Relaxed structures from a DFT study of these cases:
- an O vacancy with added NH near the interface of amorphous SiO2 on amorphous InGaZnO4 (model 2)
- an O vacancy near the interface of amorphous SiO2 on amorphous InGaZnO4 (model 2)

They can include metastable forms and reference structures, such as a clean host or a free molecule. Learned potentials proposed many of the starting structures, and made any amorphous part.

A periodic cell (Ga20HIn20NO149Si35Zn20, charge +2), relaxed in r2SCAN:
246
Lattice="11 0 0 0 11 0 0 0 26.7144" pbc="T T T"
O 3.542 9.056 0.147
O 6.901 1.304 0.215
Zn 8.93 0.932 0.296
Zn 10.535 3.29 0.465
O 7.219 3.848 0.534
O 6.665 6.78 0.667
Zn 5.668 0.02 0.799
O 6.674 9.385 0.868
O 9.577 10.227 1.056
Ga 2.478 10.543 1.17
N 9.461 6.346 1.268
Zn 2.813 7.623 1.31
Zn 0.4 6.046 1.417
H 9.045 7.224 1.578
O 9.373 2.313 1.707
Zn 2.179 2.613 1.657
O 4.004 6.212 1.735
O 1.354 9.131 1.747
O 4.138 0.056 1.826
O 0.759 4.104 1.822
O 1.49 0.875 2.109
O 9.11 5.397 2.325
In 8.091 9.553 2.486
Zn 10.502 0.84 2.575
In 5.797 6.665 2.583
In 7.875 3.471 2.674
O 1.469 6.774 2.891
O 3.283 3.355 2.965
In 2.96 5.345 3.38
O 7.507 7.737 3.408
O 6.514 2.14 3.459
Ga 4.526 10.267 3.513
O 8.887 0.088 3.562
O 3.43 8.79 3.626
O 6.824 5.163 3.705
Ga 1.489 8.522 3.651
O 6.371 10.297 3.714
In 0.123 3.767 3.828
Zn 4.675 2.472 3.954
Ga 8.577 6.083 4.041
Zn 1.871 0.872 4.311
O 0.171 1.779 4.262
O 9.178 4.128 4.43
O 4.519 6.406 4.421
O 3.826 0.669 4.476
Ga 7.253 0.853 4.582
O 0.842 10.039 4.568
O 9.945 6.985 4.758
O 1.554 4.737 5.098
Zn 10.008 0.128 5.217
Zn 6.901 8.711 5.204
O 4.466 3.8 5.444
Ga 5.735 5.213 5.364
O 1.767 7.811 5.505
Ga 3.688 7.826 5.454
O 8.626 1.449 5.73
O 5.02 9.118 5.862
O 6.671 6.813 6.126
O 8.362 9.648 6.061
Ga 2.743 3.677 6.169
O 6.167 1.026 6.254
O 2.384 1.846 6.285
In 0.196 6.402 6.271
O 6.998 4.281 6.434
Ga 1.073 9.527 6.444
In 4.254 0.187 6.532
In 9.082 3.333 6.497
O 0.01 0.038 6.904
O 3.966 6.749 6.996
O 9.509 5.329 7.208
O 2.703 9.891 7.212
Zn 7.901 0.476 7.382
Ga 0.903 1.539 7.435
Zn 6.219 2.735 7.362
O 10.969 3.114 7.432
Ga 7.715 5.854 7.366
Zn 5.545 7.811 7.48
O 10.885 8.383 7.468
Ga 9.05 8.884 7.575
O 2.849 4.18 7.91
O 8.066 2.35 8.178
O 1.074 6.123 8.222
Ga 2.987 6.036 8.369
O 8.192 7.464 8.368
O 4.408 0.674 8.584
Zn 0.128 4.483 8.843
O 8.39 10.175 8.771
Zn 3.352 2.558 8.888
O 5.401 3.094 9.042
O 5.426 8.837 9.002
O 1.693 1.456 9.087
O 7.184 5.29 9.088
In 3.524 9.766 9.169
Ga 0.668 7.876 9.261
O 2.584 7.791 9.519
O 4.203 5.824 9.785
Ga 8.732 6.193 9.829
Ga 8.609 2.729 9.884
Ga 5.657 4.682 9.947
O 0.518 9.631 10.032
O 9.981 1.527 10.138
Zn 9.818 10.589 10.065
O 9.485 4.41 10.2
O 10.331 7.109 10.236
In 7.009 8.932 10.319
In 5.248 1.357 10.475
Ga 0.71 1.988 10.525
O 1.029 3.84 10.769
O 3.663 2.662 10.858
O 7.349 2.156 11.124
Ga 3.715 7.101 11.132
O 3.493 10.632 11.056
O 7.885 7.123 11.189
O 6.088 10.63 11.295
O 8.714 9.735 11.518
Ga 2.712 3.941 11.66
O 5.889 4.749 11.77
O 5.327 7.891 11.828
In 1.574 10.134 11.755
Zn 10.556 4.673 11.951
O 0.917 1.119 12.105
O 2.991 5.702 12.217
In 9.654 7.955 12.272
O 2.719 8.28 12.254
In 7.601 0.38 12.47
Zn 6.913 3.394 12.692
O 10.79 6.312 12.845
In 6.691 6.418 12.784
In 4.398 9.65 12.751
Zn 1.473 7.064 13.171
O 0.324 9.059 13.297
O 2.533 3.449 13.42
O 6.16 1.833 13.469
O 8.074 4.742 13.527
O 10.324 3.459 13.591
O 9.01 0.697 13.828
O 8.163 7.576 13.837
O 2.463 10.478 13.796
In 0.925 2.103 13.908
O 5.642 10.463 14.158
In 3.46 5.081 14.26
O 5.264 6.242 14.396
Si 1.157 9.85 14.489
Si 9.161 4.088 14.57
Si 5.608 0.976 14.743
O 0.187 0.07 14.985
O 2.172 6.516 15.061
Si 9.545 10.96 15.13
O 4.144 1.505 15.199
O 9.002 9.468 15.331
O 8.286 2.998 15.392
Si 8.173 8.095 15.37
O 4.028 8.244 15.638
O 1.634 2.457 15.742
O 9.845 4.989 15.749
Si 5.298 7.239 15.712
O 6.606 8.144 15.808
O 1.441 8.919 15.768
O 6.598 1.121 16.027
Si 3.165 2.383 16.121
O 3.876 3.958 16.124
Si 2.521 7.762 16.059
O 9.201 0.765 16.474
Si 7.99 1.825 16.459
O 8.864 7.212 16.513
O 5.086 6.2 16.94
Si 9.394 5.807 17.078
Si 4.654 4.715 17.393
O 3.189 1.889 17.646
O 2.53 7.472 17.633
O 5.924 3.85 17.792
O 8.234 5.04 17.909
O 7.992 2.384 17.967
O 10.562 6.129 18.151
O 0.757 0.703 18.391
Si 7.396 3.783 18.467
O 3.637 4.778 18.621
Si 2.028 1.703 18.749
O 1.394 3.122 19.2
Si 2.567 7.861 19.201
O 9.883 9.691 19.261
O 2.977 9.398 19.471
Si 10.857 10.985 19.547
Si 10.855 6.48 19.709
O 1.129 7.463 19.801
O 2.894 1.03 19.95
O 3.647 6.981 20.004
O 7.326 3.742 20.072
Si 3.783 5.388 20.119
O 9.895 1.055 20.326
O 0.112 5.065 20.485
O 9.688 7.345 20.455
Si 2.553 10.562 20.52
Si 1.254 3.916 20.598
Si 9.296 8.91 20.601
O 0.954 10.482 20.648
O 5.23 5.152 20.721
O 2.639 4.667 20.997
O 7.702 8.964 20.98
Si 6.519 4.412 21.293
O 0.998 2.767 21.719
Si 9.384 0.512 21.77
O 9.814 9.902 21.844
O 7.765 0.459 21.925
O 7.466 5.523 21.965
O 3.196 10.446 21.977
Si 7.243 9.929 22.226
O 5.995 3.289 22.331
O 5.653 9.796 22.341
O 10.045 1.437 22.918
Si 4.414 10.581 22.996
Si 0.482 2.159 23.102
O 4.911 1.081 23.322
O 9.644 4.899 23.285
Si 8.299 5.826 23.295
O 8.918 7.329 23.369
Si 5.357 2.595 23.612
O 7.83 9.624 23.735
O 1.391 1.114 23.982
O 3.987 3.309 24.191
O 0.515 3.374 24.168
O 0.916 5.927 24.324
Si 10.776 4.77 24.402
Si 8.874 8.579 24.386
O 3.908 9.924 24.389
O 7.392 5.525 24.58
O 6.464 2.705 24.811
O 3.147 7.357 24.826
O 10.309 9.111 24.86
Si 2.068 6.295 25.392
O 5.566 8.242 25.411
Si 3.994 8.647 25.358
Si 1.182 1.206 25.591
Si 3.461 3.448 25.703
O 8.179 8.058 25.813
O 10.132 4.693 25.905
O 2.791 4.908 25.918
O 10.707 1.605 26.148
O 2.304 2.334 26.216
O 1.566 10.762 26.238
Si 6.325 2.768 26.418
In 8.186 5.558 26.41
Si 6.712 8.146 26.516
O 4.718 3.056 26.7
O 1.328 7.033 26.665
In 0.105 9.193 26.701

A periodic cell (Ga20HIn20NO149Si35Zn20, charge +2), relaxed in r2SCAN:
246
Lattice="11 0 0 0 11 0 0 0 26.7144" pbc="T T T"
In 0.139 9.129 0.069
Zn 9.001 1.127 0.216
O 6.951 1.327 0.15
O 3.581 9.099 0.158
Zn 10.705 3.51 0.601
O 7.185 3.809 0.567
O 6.722 6.802 0.719
H 9.175 7.731 0.734
Zn 5.838 0.017 0.886
O 6.809 9.382 0.931
Ga 2.591 10.577 1.144
O 9.772 10.571 1.091
Zn 2.712 7.608 1.235
N 9.802 8.043 1.475
O 9.484 2.405 1.74
Zn 2.313 2.61 1.697
O 3.963 6.246 1.68
O 4.255 0.073 1.846
O 1.517 9.223 1.832
O 0.958 4.119 2.012
O 9.086 5.463 1.972
O 1.627 0.897 2.182
Zn 10.739 6.519 2.306
Zn 10.558 0.799 2.487
In 8.359 9.329 2.473
In 7.866 3.384 2.633
In 5.724 6.65 2.583
O 1.494 6.872 2.906
O 3.461 3.336 2.997
In 2.841 5.283 3.194
O 6.569 2.017 3.46
O 7.432 7.623 3.497
Ga 4.608 10.254 3.502
O 6.767 5.056 3.605
Ga 1.64 8.615 3.649
O 8.95 10.972 3.575
O 3.558 8.756 3.713
Ga 8.5 5.988 3.792
O 6.433 10.186 3.762
In 0.103 3.657 3.851
Zn 4.761 2.4 4.022
O 0.141 1.661 4.229
Zn 1.927 0.866 4.314
O 9.136 4.061 4.329
O 4.446 6.252 4.405
O 10.108 6.674 4.364
O 3.886 0.61 4.529
Ga 7.32 0.714 4.551
O 0.908 10.043 4.622
O 1.558 4.694 5.08
Zn 10.065 0.067 5.202
Zn 6.891 8.641 5.192
Ga 5.735 5.139 5.317
Ga 3.723 7.718 5.448
O 1.792 7.797 5.522
O 4.568 3.647 5.61
O 8.664 1.359 5.734
O 5.045 9.015 5.96
O 8.413 9.536 6.01
Ga 2.764 3.654 6.138
In 0.231 6.367 6.141
O 6.615 6.734 6.13
O 2.305 1.847 6.211
O 6.219 0.947 6.259
In 9.047 3.304 6.425
O 7.048 4.23 6.375
In 4.345 0.041 6.541
Ga 1.103 9.494 6.468
O 10.999 10.995 6.93
O 9.527 5.348 7.04
O 3.955 6.671 7.011
Zn 6.141 2.723 7.254
Ga 7.732 5.819 7.31
O 2.704 9.892 7.261
Zn 7.9 0.463 7.391
Ga 0.88 1.526 7.403
O 10.891 3.069 7.43
O 10.881 8.333 7.428
Zn 5.534 7.724 7.521
Ga 9.055 8.85 7.564
O 2.784 4.124 7.905
O 8.008 2.342 8.147
O 1.054 6.101 8.184
O 8.203 7.416 8.339
Ga 2.958 5.983 8.368
O 4.422 0.649 8.582
Zn 0.131 4.463 8.786
O 8.377 10.141 8.751
Zn 3.363 2.515 8.854
O 5.379 3.089 8.982
O 7.191 5.25 9.042
O 5.411 8.786 9.027
O 1.69 1.46 9.055
Ga 0.658 7.836 9.228
In 3.519 9.733 9.19
O 2.569 7.753 9.528
Ga 8.598 2.718 9.838
O 4.178 5.781 9.789
Ga 8.715 6.178 9.808
Ga 5.659 4.671 9.913
O 0.504 9.601 10.009
Zn 9.81 10.573 10.04
O 9.97 1.514 10.096
O 9.488 4.396 10.156
O 10.316 7.094 10.223
In 6.994 8.926 10.329
In 5.274 1.345 10.452
Ga 0.697 1.98 10.496
O 3.688 2.659 10.821
O 1.033 3.825 10.755
O 7.342 2.144 11.095
Ga 3.705 7.085 11.13
O 3.482 10.617 11.063
O 7.872 7.111 11.169
O 6.079 10.621 11.303
O 8.705 9.735 11.507
Ga 2.722 3.933 11.633
O 5.912 4.738 11.733
In 1.556 10.116 11.737
O 5.313 7.879 11.842
Zn 10.553 4.647 11.923
O 0.902 1.108 12.076
O 2.986 5.687 12.219
In 9.647 7.954 12.248
O 2.708 8.27 12.256
In 7.585 0.372 12.482
Zn 6.929 3.39 12.673
O 10.801 6.305 12.791
In 6.69 6.404 12.775
In 4.379 9.643 12.773
Zn 1.476 7.049 13.175
O 0.306 9.054 13.281
O 2.568 3.41 13.387
O 6.151 1.85 13.467
O 8.096 4.739 13.498
O 10.347 3.472 13.592
O 9.011 0.734 13.812
O 8.175 7.568 13.817
O 2.44 10.485 13.781
In 0.94 2.088 13.886
O 5.641 10.484 14.155
In 3.456 5.05 14.262
O 5.269 6.204 14.383
Si 1.137 9.847 14.475
Si 9.176 4.103 14.565
Si 5.606 0.997 14.75
O 0.173 0.069 14.975
O 2.166 6.496 15.052
Si 9.527 10.989 15.121
O 4.14 1.509 15.223
Si 8.17 8.107 15.347
O 8.956 9.505 15.292
O 8.295 3.025 15.394
O 4.024 8.227 15.578
O 1.638 2.478 15.717
O 9.846 5.026 15.735
Si 5.295 7.222 15.686
O 1.432 8.903 15.738
O 6.6 8.132 15.77
O 6.601 1.157 16.028
Si 2.523 7.757 16.036
Si 3.158 2.393 16.139
O 3.875 3.964 16.14
O 9.194 0.793 16.468
Si 7.99 1.863 16.474
O 8.884 7.253 16.495
O 5.083 6.207 16.929
Si 9.389 5.84 17.072
Si 4.645 4.731 17.414
O 2.556 7.499 17.612
O 3.157 1.924 17.669
O 5.909 3.869 17.837
O 8.205 5.079 17.87
O 7.991 2.43 17.979
O 10.539 6.149 18.165
O 0.74 0.765 18.424
Si 7.394 3.831 18.49
O 3.625 4.822 18.634
Si 2.016 1.749 18.796
Si 2.571 7.906 19.181
O 1.4 3.168 19.262
O 9.859 9.759 19.289
O 2.98 9.445 19.438
Si 10.851 0.035 19.584
Si 10.853 6.532 19.717
O 1.123 7.522 19.757
O 2.891 1.063 19.98
O 3.642 7.033 20
O 7.365 3.843 20.098
Si 3.795 5.443 20.132
O 9.922 1.115 20.385
O 0.133 5.135 20.512
O 9.695 7.404 20.464
Si 2.557 10.58 20.524
Si 9.3 8.967 20.636
O 0.96 10.49 20.648
Si 1.268 3.981 20.654
O 5.261 5.232 20.699
O 2.666 4.723 21.028
O 7.711 9.019 21.018
Si 6.516 4.469 21.327
Si 9.405 0.568 21.828
O 0.997 2.862 21.796
O 9.83 9.954 21.879
O 7.786 0.512 21.97
O 3.197 10.429 21.976
O 7.415 5.535 22.116
O 5.926 3.313 22.29
Si 7.257 9.982 22.269
O 5.666 9.861 22.355
O 10.054 1.504 22.974
Si 4.405 10.613 23.003
Si 0.475 2.257 23.183
O 4.842 1.134 23.309
O 9.623 4.942 23.383
Si 8.281 5.867 23.428
O 8.908 7.372 23.409
Si 5.306 2.641 23.594
O 7.835 9.667 23.772
O 1.397 1.207 24.041
O 3.958 3.378 24.191
O 0.496 3.469 24.251
O 0.925 6.013 24.322
Si 8.903 8.635 24.417
O 3.929 9.952 24.399
Si 10.777 4.879 24.485
O 6.436 2.744 24.774
O 7.449 5.575 24.763
O 3.21 7.383 24.829
O 10.301 9.215 24.915
Si 2.061 6.391 25.412
Si 4.029 8.681 25.374
O 5.607 8.296 25.46
Si 1.198 1.28 25.654
Si 3.45 3.529 25.711
O 8.205 8.068 25.827
O 2.768 4.977 25.933
O 10.176 4.88 26.024
O 10.763 1.802 26.206
O 2.337 2.396 26.266
O 1.56 10.833 26.298
Si 6.307 2.775 26.383
In 8.223 5.514 26.633
O 1.318 7.175 26.625
Si 6.757 8.166 26.55
O 4.719 3.107 26.686

A periodic cell (Ga20HIn20NO149Si35Zn20, charge +2), relaxed in r2SCAN:
246
Lattice="11 0 0 0 11 0 0 0 26.7144" pbc="T T T"
O 3.441 9.014 0.146
Zn 9.007 1.196 0.249
O 6.993 1.468 0.235
H 0.632 6.266 0.193
In 10.835 9.141 0.185
Zn 10.711 3.528 0.56
O 7.256 3.973 0.551
O 6.563 6.899 0.695
Zn 5.812 0.183 0.897
O 6.738 9.511 0.852
Ga 2.484 10.53 1.111
O 9.636 10.586 1.089
Zn 2.707 7.574 1.308
O 3.914 6.151 1.649
N 9.582 7.834 1.611
Zn 2.3 2.543 1.703
O 4.18 0.064 1.759
O 9.475 2.511 1.751
O 9.108 6.338 1.759
O 1.389 9.149 1.798
O 1.01 4.103 1.924
O 1.572 0.843 2.165
In 8.252 9.372 2.426
Zn 10.516 0.804 2.5
In 7.784 3.372 2.636
In 5.641 6.691 2.575
Zn 10.804 7.186 2.888
O 3.422 3.266 3.027
O 1.62 6.908 3.008
In 2.849 5.22 3.219
O 6.517 1.999 3.433
Ga 4.604 10.317 3.435
O 6.744 5.101 3.53
O 7.315 7.682 3.527
O 3.639 8.762 3.608
O 8.918 10.954 3.605
Ga 1.77 8.712 3.696
O 6.411 10.226 3.714
In 0.091 3.703 3.754
Ga 8.438 6.128 3.792
O 9.148 4.316 4.037
Zn 4.746 2.408 4.092
O 0.144 1.743 4.232
Zn 1.923 0.936 4.314
O 4.43 6.262 4.396
O 3.875 0.613 4.515
Ga 7.331 0.726 4.543
O 9.955 6.889 4.586
O 0.984 10.104 4.628
O 1.514 4.713 5.08
Zn 10.087 0.193 5.184
Zn 6.854 8.706 5.208
Ga 5.736 5.152 5.31
Ga 3.737 7.7 5.476
O 1.826 7.846 5.543
O 4.531 3.702 5.604
O 8.662 1.486 5.664
O 5.015 9.018 5.963
O 6.612 6.728 6.118
O 8.3 9.643 6.105
O 6.22 0.96 6.229
O 2.333 1.861 6.234
Ga 2.731 3.682 6.167
In 0.242 6.39 6.214
O 7.075 4.213 6.317
In 4.338 0.065 6.539
In 9.093 3.304 6.499
Ga 1.102 9.539 6.485
O 10.985 0.026 6.92
O 9.528 5.322 6.982
O 3.977 6.65 7.019
Zn 6.2 2.717 7.271
Ga 7.743 5.812 7.283
O 2.697 9.934 7.285
Zn 7.913 0.438 7.355
Ga 0.91 1.52 7.431
O 10.883 8.359 7.425
O 10.945 3.081 7.474
Zn 5.554 7.715 7.532
Ga 9.05 8.87 7.578
O 2.755 4.149 7.936
O 8.059 2.308 8.156
O 1.057 6.121 8.21
O 8.238 7.392 8.299
Ga 2.972 6.008 8.395
O 4.462 0.642 8.58
O 8.386 10.134 8.797
Zn 3.377 2.527 8.863
Zn 0.252 4.429 8.863
O 5.402 3.099 8.968
O 7.218 5.238 9.014
O 5.43 8.774 9.034
O 1.716 1.435 9.076
Ga 0.665 7.857 9.248
In 3.549 9.747 9.197
O 2.582 7.759 9.528
Ga 8.629 2.712 9.849
O 4.214 5.803 9.79
Ga 8.732 6.175 9.795
Ga 5.682 4.67 9.898
O 0.509 9.609 10.024
O 9.995 1.51 10.129
Zn 9.811 10.574 10.079
O 9.511 4.397 10.158
O 10.32 7.105 10.224
In 7.007 8.942 10.345
In 5.313 1.375 10.431
Ga 0.728 1.955 10.515
O 3.708 2.649 10.834
O 1.056 3.812 10.762
O 7.366 2.148 11.103
Ga 3.726 7.085 11.143
O 3.484 10.605 11.072
O 7.876 7.107 11.152
O 6.084 10.638 11.301
O 8.71 9.73 11.545
Ga 2.752 3.913 11.65
O 5.933 4.741 11.719
In 1.569 10.1 11.752
Zn 10.562 4.657 11.925
O 5.328 7.889 11.855
O 0.925 1.094 12.099
O 3.009 5.675 12.217
In 9.656 7.936 12.252
O 2.72 8.256 12.267
In 7.587 0.372 12.498
Zn 6.939 3.393 12.669
O 10.796 6.296 12.823
In 6.696 6.405 12.769
In 4.389 9.651 12.774
Zn 1.473 7.044 13.177
O 0.32 9.045 13.296
O 2.56 3.416 13.407
O 6.161 1.861 13.477
O 8.096 4.745 13.504
O 10.345 3.468 13.585
O 9.024 0.74 13.817
O 8.168 7.57 13.816
O 2.46 10.465 13.8
In 0.932 2.091 13.893
O 5.662 10.488 14.153
In 3.457 5.059 14.263
O 5.274 6.205 14.389
Si 1.151 9.838 14.488
Si 9.18 4.103 14.559
Si 5.614 1 14.752
O 0.182 0.06 14.983
O 2.171 6.496 15.068
Si 9.538 10.985 15.12
O 4.143 1.498 15.224
Si 8.172 8.106 15.344
O 8.951 9.506 15.29
O 8.302 3.023 15.39
O 4.032 8.225 15.604
O 1.63 2.459 15.728
O 9.857 5.017 15.734
Si 5.299 7.215 15.695
O 6.608 8.118 15.79
O 1.439 8.902 15.762
O 6.606 1.156 16.034
Si 3.155 2.383 16.131
O 3.872 3.953 16.135
Si 2.528 7.753 16.052
O 9.203 0.788 16.47
Si 8.001 1.859 16.464
O 8.905 7.256 16.486
O 5.077 6.195 16.936
Si 9.395 5.839 17.06
Si 4.638 4.717 17.408
O 2.554 7.49 17.63
O 3.153 1.917 17.664
O 5.905 3.859 17.836
O 8.198 5.088 17.853
O 8.004 2.432 17.968
O 10.541 6.138 18.162
O 0.731 0.734 18.42
Si 7.399 3.831 18.465
O 3.611 4.794 18.627
Si 2.002 1.732 18.776
Si 2.572 7.879 19.201
O 1.367 3.14 19.253
O 9.861 9.728 19.292
O 2.981 9.416 19.476
Si 10.846 0.012 19.584
Si 10.845 6.508 19.715
O 1.125 7.485 19.782
O 2.881 1.054 19.962
O 3.643 6.995 20.013
O 7.377 3.84 20.075
Si 3.769 5.399 20.128
O 9.899 1.085 20.377
O 0.098 5.105 20.51
O 9.688 7.377 20.468
Si 2.554 10.581 20.526
Si 1.231 3.95 20.644
Si 9.289 8.938 20.632
O 5.216 5.141 20.722
O 0.957 10.488 20.661
O 2.626 4.694 21.02
O 7.698 8.977 21.017
Si 6.513 4.421 21.305
Si 9.368 0.537 21.813
O 0.955 2.84 21.797
O 7.746 0.468 21.945
O 9.811 9.929 21.876
O 3.221 10.485 21.971
O 7.379 5.523 22.086
O 6.002 3.231 22.275
Si 7.235 9.936 22.265
O 5.648 9.755 22.395
O 10.004 1.475 22.967
Si 4.415 10.577 23.019
Si 0.426 2.225 23.174
O 4.991 1.043 23.371
O 9.583 4.925 23.362
Si 8.236 5.847 23.397
O 8.867 7.348 23.392
Si 5.409 2.574 23.597
O 7.841 9.665 23.77
O 1.354 1.184 24.03
O 4.024 3.265 24.158
O 0.945 5.951 24.226
O 0.427 3.435 24.251
Si 10.745 4.863 24.446
Si 8.863 8.594 24.416
O 3.819 9.95 24.391
O 7.41 5.557 24.733
O 6.523 2.77 24.782
O 3.166 7.363 24.82
O 10.29 9.082 24.94
Si 2.129 6.238 25.27
O 5.541 8.369 25.421
Si 3.956 8.689 25.368
Si 1.182 1.24 25.648
Si 3.51 3.415 25.672
O 2.814 4.87 25.809
O 8.122 8.049 25.813
O 10.213 4.99 26.014
O 10.778 1.827 26.22
O 2.4 2.298 26.233
O 1.452 10.776 26.28
Si 6.39 2.898 26.388
Si 6.675 8.256 26.539
In 8.21 5.763 26.577
O 1.32 6.89 26.609
O 4.783 3.138 26.675

A periodic cell (Ga20HIn20NO149Si35Zn20, charge +3, net moment 1 μB), relaxed in r2SCAN:
246
Lattice="11 0 0 0 11 0 0 0 26.7144" pbc="T T T"
In 8.368 5.613 0.009
In 10.888 9.098 0.026
O 1.369 6.784 0.053
O 3.473 9.027 0.122
Zn 8.893 0.984 0.226
O 6.904 1.307 0.157
Zn 10.619 3.225 0.523
O 7.198 3.846 0.577
Zn 5.618 0.067 0.714
N 9.75 7.348 0.664
O 6.798 6.85 0.756
O 6.529 9.39 0.927
Ga 2.434 10.46 1.099
O 9.535 10.373 1.159
Zn 2.728 7.569 1.256
H 9.11 7.609 1.417
Zn 0.164 5.961 1.46
Zn 2.282 2.547 1.643
O 9.408 2.276 1.735
O 4.015 6.251 1.745
O 4.097 0.036 1.774
O 1.334 9.087 1.771
O 0.867 4.04 1.862
O 1.507 0.833 2.098
O 9.212 5.333 2.109
Zn 10.489 0.754 2.492
In 8.025 9.585 2.461
In 7.95 3.478 2.649
In 5.81 6.682 2.591
O 1.362 6.706 2.917
O 3.314 3.32 3.029
In 2.922 5.331 3.294
O 7.53 7.758 3.426
Ga 4.509 10.245 3.434
O 6.585 2.165 3.509
Ga 1.461 8.472 3.616
O 8.864 0.054 3.663
O 6.904 5.181 3.671
O 3.422 8.764 3.674
O 6.343 10.285 3.727
In 0.194 3.662 3.817
Ga 8.707 6.068 3.808
Zn 4.737 2.456 3.961
Zn 1.895 0.775 4.163
O 0.197 1.679 4.279
O 3.828 0.64 4.443
O 9.279 4.101 4.428
O 4.526 6.324 4.434
Ga 7.266 0.817 4.576
O 0.815 9.988 4.576
O 9.923 6.967 4.775
O 1.601 4.686 5.116
Zn 10.084 0.142 5.188
Zn 6.917 8.661 5.201
Ga 5.831 5.202 5.325
Ga 3.699 7.787 5.427
O 1.762 7.786 5.52
O 4.622 3.709 5.576
O 8.666 1.379 5.796
O 5.028 9.079 5.9
Ga 2.828 3.658 6.149
O 6.182 1.002 6.235
In 0.229 6.36 6.227
O 6.669 6.801 6.202
O 8.3 9.629 6.157
O 2.472 1.832 6.349
O 7.106 4.284 6.412
Ga 1.093 9.479 6.436
In 4.253 0.154 6.485
In 9.105 3.325 6.452
O 0.022 0.005 6.9
O 3.928 6.757 7.013
Zn 6.143 2.769 7.219
O 2.693 9.911 7.236
O 9.582 5.289 7.266
Zn 7.859 0.408 7.379
Ga 0.948 1.5 7.408
Ga 7.782 5.854 7.37
O 10.939 3.026 7.463
Zn 5.513 7.8 7.486
O 10.91 8.375 7.524
Ga 9.083 8.877 7.614
O 2.839 4.16 7.908
O 7.964 2.318 8.155
O 1.075 6.128 8.258
Ga 2.978 6.005 8.363
O 8.329 7.416 8.44
O 4.445 0.674 8.566
Zn 3.362 2.519 8.832
Zn 0.084 4.481 8.763
O 8.368 10.149 8.826
O 5.41 3.112 8.971
O 5.424 8.801 9.036
O 1.714 1.416 9.09
O 7.176 5.304 9.09
In 3.547 9.776 9.161
Ga 0.695 7.861 9.285
O 2.592 7.825 9.558
Ga 8.562 2.707 9.848
O 4.169 5.808 9.804
Ga 5.644 4.692 9.929
Ga 8.714 6.159 9.889
O 9.962 1.545 10.114
O 0.436 9.579 10.123
Zn 9.789 10.618 10.097
O 9.447 4.382 10.211
In 7.006 8.954 10.333
In 5.266 1.353 10.443
O 10.397 7.046 10.378
Ga 0.7 1.991 10.486
O 3.73 2.749 10.789
O 1.029 3.832 10.751
O 3.499 10.674 11.048
O 7.309 2.151 11.107
Ga 3.732 7.127 11.128
O 7.917 7.159 11.225
O 6.07 10.636 11.32
Ga 2.718 3.989 11.615
O 8.679 9.796 11.572
O 5.905 4.776 11.748
O 5.348 7.9 11.848
In 1.592 10.156 11.751
Zn 10.507 4.517 11.926
O 0.889 1.127 12.078
O 2.969 5.743 12.229
In 9.612 8.073 12.323
O 2.761 8.333 12.258
In 7.54 0.405 12.541
O 10.875 6.329 12.538
Zn 6.911 3.415 12.668
In 6.7 6.423 12.8
In 4.426 9.689 12.75
Zn 1.54 7.114 13.172
O 0.343 8.975 13.339
O 2.577 3.438 13.363
O 6.144 1.899 13.499
O 8.123 4.734 13.476
O 10.38 3.508 13.626
O 9.006 0.787 13.826
O 2.419 10.516 13.785
In 0.977 2.087 13.889
O 8.245 7.508 13.878
O 5.677 10.525 14.155
In 3.457 5.063 14.276
O 5.271 6.213 14.395
Si 1.143 9.855 14.509
Si 9.173 4.117 14.583
Si 5.608 1.034 14.777
O 0.157 0.072 14.964
O 2.148 6.539 15.034
Si 9.513 0.02 15.126
O 4.126 1.514 15.215
O 8.934 9.531 15.25
O 8.316 3.047 15.429
Si 8.188 8.118 15.388
O 4.03 8.227 15.606
O 1.648 2.522 15.712
O 9.829 5.104 15.701
Si 5.3 7.223 15.708
O 6.609 8.13 15.764
O 1.461 8.944 15.788
O 6.594 1.201 16.057
Si 3.166 2.41 16.145
O 3.897 3.973 16.143
Si 2.527 7.77 16.071
O 9.182 0.797 16.487
Si 7.993 1.886 16.512
O 8.911 7.314 16.563
O 5.091 6.208 16.947
Si 9.406 5.87 17.085
Si 4.661 4.73 17.436
O 2.557 7.481 17.638
O 3.17 1.915 17.658
O 5.935 3.884 17.858
O 8.224 5.099 17.868
O 8.012 2.455 18.012
O 10.593 6.121 18.144
O 0.768 0.707 18.365
Si 7.418 3.86 18.522
O 3.63 4.789 18.645
Si 2.017 1.711 18.773
O 1.379 3.122 19.231
Si 2.583 7.862 19.224
O 9.893 9.689 19.197
O 2.992 9.396 19.501
Si 10.857 10.983 19.515
Si 10.862 6.481 19.714
O 1.139 7.458 19.797
O 2.894 1.031 19.952
O 3.658 6.977 20.021
O 7.401 3.899 20.127
Si 3.778 5.382 20.16
O 9.893 1.065 20.265
O 9.679 7.351 20.414
O 0.096 5.071 20.496
Si 9.276 8.916 20.533
Si 2.543 10.569 20.538
Si 1.233 3.917 20.633
O 0.943 10.48 20.622
O 5.22 5.134 20.765
O 7.674 8.962 20.855
O 2.62 4.668 21.021
Si 6.508 4.418 21.38
Si 9.328 0.523 21.693
O 7.704 0.466 21.756
O 0.958 2.782 21.757
O 9.768 9.916 21.772
O 3.15 10.502 22.012
Si 7.181 9.938 22.081
O 7.327 5.492 22.243
O 5.59 9.759 22.176
O 5.968 3.177 22.271
O 9.957 1.44 22.864
Si 4.421 10.52 22.978
Si 0.395 2.142 23.112
O 5.025 0.961 23.402
O 9.568 4.931 23.435
O 8.848 7.385 23.431
Si 8.24 5.877 23.511
Si 5.387 2.514 23.599
O 7.746 9.691 23.597
O 1.298 1.068 23.965
O 3.973 3.162 24.147
O 0.4 3.322 24.213
Si 8.802 8.72 24.343
O 3.927 9.806 24.344
O 0.913 5.857 24.359
Si 10.739 4.749 24.496
O 6.486 2.775 24.786
O 10.213 9.314 24.818
O 7.482 5.654 24.898
O 3.097 7.269 24.859
Si 2.071 6.163 25.438
Si 3.945 8.562 25.355
O 5.492 8.111 25.479
Si 1.117 1.113 25.576
Si 3.456 3.31 25.659
O 8.078 8.368 25.793
O 2.822 4.77 25.88
O 10.211 4.702 26.059
O 10.671 1.583 26.156
O 2.301 2.204 26.198
O 1.443 10.665 26.233
Si 6.341 2.796 26.397
Si 6.674 8.173 26.538
O 4.713 2.959 26.676
